Relaxed structures from a DFT study of the etch step (*Ge)(*GeF)(*Si)SiF → the surface without it + SiF2(g) (SiF2 leaving, with its neighbour's F) on Si0.5Ge0.5(100)-(2×1), with one F on each dimer atom

They can include metastable forms and reference structures, such as a clean host or a free molecule. Learned potentials proposed many of the starting structures, and made any amorphous part.

A slab (F6Ge28H16Si27), relaxed in r2SCAN+rVV10 with the first 32 atoms held:
77
Lattice="11.0667 0 0 0 11.0667 0 0 0 25" pbc="T T F"
H 3.598 0.842 6.015
H 9.121 0.841 6.005
H 4.704 1.916 6.021
H 10.257 1.954 6.036
H 0.807 3.582 6.037
H 6.372 3.599 6.016
H 1.93 4.685 6.029
H 7.483 4.721 6.046
H 9.133 6.326 6.044
H 3.584 6.371 6
H 4.724 7.489 6.036
H 10.237 7.505 6.044
H 0.831 9.102 6.049
H 6.342 9.119 6.042
H 1.928 10.234 6.016
H 7.467 10.225 6.018
Ge 2.767 0 6.959
Ge 8.3 0 6.959
Si 0 2.767 6.959
Ge 5.533 2.767 6.959
Ge 2.767 5.533 6.959
Si 8.3 5.533 6.959
Si 0 8.3 6.959
Si 5.533 8.3 6.959
Si 1.383 1.383 8.343
Ge 6.917 1.383 8.343
Si 4.15 4.15 8.343
Ge 9.683 4.15 8.343
Si 1.383 6.917 8.343
Si 6.917 6.917 8.343
Ge 4.15 9.683 8.343
Ge 9.683 9.683 8.343
Si 2.742 2.8 9.677
Si 0.042 5.519 9.723
Ge 5.522 5.544 9.713
Ge 2.725 8.308 9.728
Si 8.267 8.285 9.698
Si 5.543 11.055 9.733
Ge 0.007 0.036 9.758
Ge 8.353 2.721 9.765
Ge 4.134 1.411 11.039
Si 6.944 4.143 10.994
Si 1.401 4.134 11.118
Ge 9.631 6.873 11.052
Si 1.385 9.709 11.094
Si 9.735 1.386 11.211
Ge 4.123 6.953 11.172
Ge 6.901 9.64 11.161
Si 2.77 0.01 12.404
Ge 5.59 2.848 12.407
Si 8.198 5.466 12.409
Ge 11.036 8.313 12.415
Si 0.063 2.773 12.531
Ge 2.762 5.513 12.6
Si 5.509 8.274 12.62
Ge 8.344 11.045 12.601
Si 1.48 1.372 13.848
Si 6.684 6.593 13.833
Ge 6.915 1.5 13.946
Ge 9.576 4.111 13.857
Ge 4.522 4.425 13.943
Si 9.702 9.583 13.941
Si 4.119 9.777 13.852
Ge 1.279 6.93 13.956
Ge 8.633 7.604 15.048
Si 5.082 0.486 15.08
Ge 3.442 2.358 15.066
Si 10.482 5.943 15.099
Ge 2.246 8.884 15.08
Si 0.482 10.62 15.095
Ge 8.861 2.198 15.264
F 5.422 0.086 16.589
F 10.807 5.559 16.615
F 0.173 10.991 16.617
F 2.933 2.62 16.716
F 8.278 8.05 16.7
F 2.694 8.526 16.729

A slab (F6Ge28H16Si27), relaxed in r2SCAN+rVV10 with the first 32 atoms held:
77
Lattice="11.0667 0 0 0 11.0667 0 0 0 25" pbc="T T F"
H 3.598 0.842 6.015
H 9.121 0.841 6.005
H 4.704 1.916 6.021
H 10.257 1.954 6.036
H 0.807 3.582 6.037
H 6.372 3.599 6.016
H 1.93 4.685 6.029
H 7.483 4.721 6.046
H 9.133 6.326 6.044
H 3.584 6.371 6
H 4.724 7.489 6.036
H 10.237 7.505 6.044
H 0.831 9.102 6.049
H 6.342 9.119 6.042
H 1.928 10.234 6.016
H 7.467 10.225 6.018
Ge 2.767 0 6.959
Ge 8.3 0 6.959
Si 0 2.767 6.959
Ge 5.533 2.767 6.959
Ge 2.767 5.533 6.959
Si 8.3 5.533 6.959
Si 0 8.3 6.959
Si 5.533 8.3 6.959
Si 1.383 1.383 8.343
Ge 6.917 1.383 8.343
Si 4.15 4.15 8.343
Ge 9.683 4.15 8.343
Si 1.383 6.917 8.343
Si 6.917 6.917 8.343
Ge 4.15 9.683 8.343
Ge 9.683 9.683 8.343
Si 2.736 2.807 9.681
Si 0.043 5.518 9.72
Ge 5.527 5.538 9.723
Ge 2.727 8.306 9.728
Si 8.259 8.291 9.693
Si 5.544 11.052 9.73
Ge 0.006 0.038 9.755
Ge 8.349 2.725 9.767
Ge 4.132 1.408 11.027
Si 6.953 4.14 11.022
Ge 9.639 6.887 11.032
Si 1.384 4.132 11.131
Si 1.386 9.712 11.088
Si 9.729 1.383 11.204
Ge 4.121 6.951 11.176
Ge 6.904 9.646 11.164
Si 2.766 0.016 12.395
Ge 5.584 2.831 12.417
Si 8.219 5.494 12.405
Ge 11.038 8.32 12.406
Si 0.037 2.77 12.54
Ge 2.751 5.52 12.604
Si 5.5 8.284 12.62
Ge 8.338 11.053 12.594
Si 1.473 1.38 13.834
Si 6.705 6.621 13.836
Ge 9.597 4.117 13.878
Si 9.698 9.592 13.921
Si 4.112 9.79 13.853
Ge 6.959 1.462 13.966
Ge 4.501 4.41 13.952
Ge 1.279 6.949 13.961
Si 5.077 0.505 15.073
Ge 3.428 2.357 15.071
Si 10.473 5.975 15.095
Ge 8.636 7.634 15.055
Ge 2.233 8.909 15.084
Si 0.463 10.641 15.078
Ge 7.626 3.473 15.248
F 0.087 0.005 16.569
F 5.407 0.101 16.585
F 10.798 5.584 16.611
F 2.899 2.621 16.714
F 8.265 8.106 16.695
F 2.68 8.55 16.733

A slab (F6Ge28H16Si27), relaxed in r2SCAN+rVV10 with the first 32 atoms held:
77
Lattice="11.0667 0 0 0 11.0667 0 0 0 25" pbc="T T F"
H 3.598 0.842 6.015
H 9.121 0.841 6.005
H 4.704 1.916 6.021
H 10.257 1.954 6.036
H 0.807 3.582 6.037
H 6.372 3.599 6.016
H 1.93 4.685 6.029
H 7.483 4.721 6.046
H 9.133 6.326 6.044
H 3.584 6.371 6
H 4.724 7.489 6.036
H 10.237 7.505 6.044
H 0.831 9.102 6.049
H 6.342 9.119 6.042
H 1.928 10.234 6.016
H 7.467 10.225 6.018
Ge 2.767 0 6.959
Ge 8.3 0 6.959
Si 0 2.767 6.959
Ge 5.533 2.767 6.959
Ge 2.767 5.533 6.959
Si 8.3 5.533 6.959
Si 0 8.3 6.959
Si 5.533 8.3 6.959
Si 1.383 1.383 8.343
Ge 6.917 1.383 8.343
Si 4.15 4.15 8.343
Ge 9.683 4.15 8.343
Si 1.383 6.917 8.343
Si 6.917 6.917 8.343
Ge 4.15 9.683 8.343
Ge 9.683 9.683 8.343
Si 2.729 2.803 9.685
Si 0.041 5.513 9.709
Ge 5.518 5.549 9.707
Ge 2.747 8.284 9.734
Si 8.266 8.293 9.699
Si 5.548 11.06 9.722
Ge 0.022 0.022 9.753
Ge 8.334 2.738 9.786
Ge 4.137 1.403 11.024
Si 6.918 4.184 11.028
Ge 9.652 6.875 11.027
Si 1.348 4.119 11.129
Si 1.41 9.687 11.086
Si 9.74 1.37 11.187
Ge 4.143 6.935 11.203
Ge 6.909 9.677 11.159
Ge 5.583 2.829 12.417
Si 8.241 5.49 12.407
Ge 11.057 8.3 12.403
Si 2.791 11.056 12.392
Ge 8.369 0.007 12.615
Si 0.007 2.74 12.565
Ge 2.719 5.486 12.578
Si 5.538 8.313 12.606
Si 1.445 1.3 13.829
Si 6.88 6.81 13.847
Ge 7.097 1.655 13.934
Ge 9.407 3.97 13.887
Si 9.771 9.622 13.928
Si 4.192 9.82 13.852
Ge 4.252 4.213 13.987
Ge 1.24 6.871 13.951
Ge 8.753 7.731 15.03
Si 5.171 0.593 15.105
Ge 3.319 2.227 15.056
Si 10.383 5.877 15.135
Ge 2.28 8.858 15.076
Si 0.511 10.596 15.084
Ge 6.243 4.925 15.273
F 5.478 0.14 16.602
F 10.765 5.554 16.649
F 0.162 11.012 16.585
F 2.848 2.574 16.705
F 8.264 8.134 16.663
F 2.734 8.481 16.719
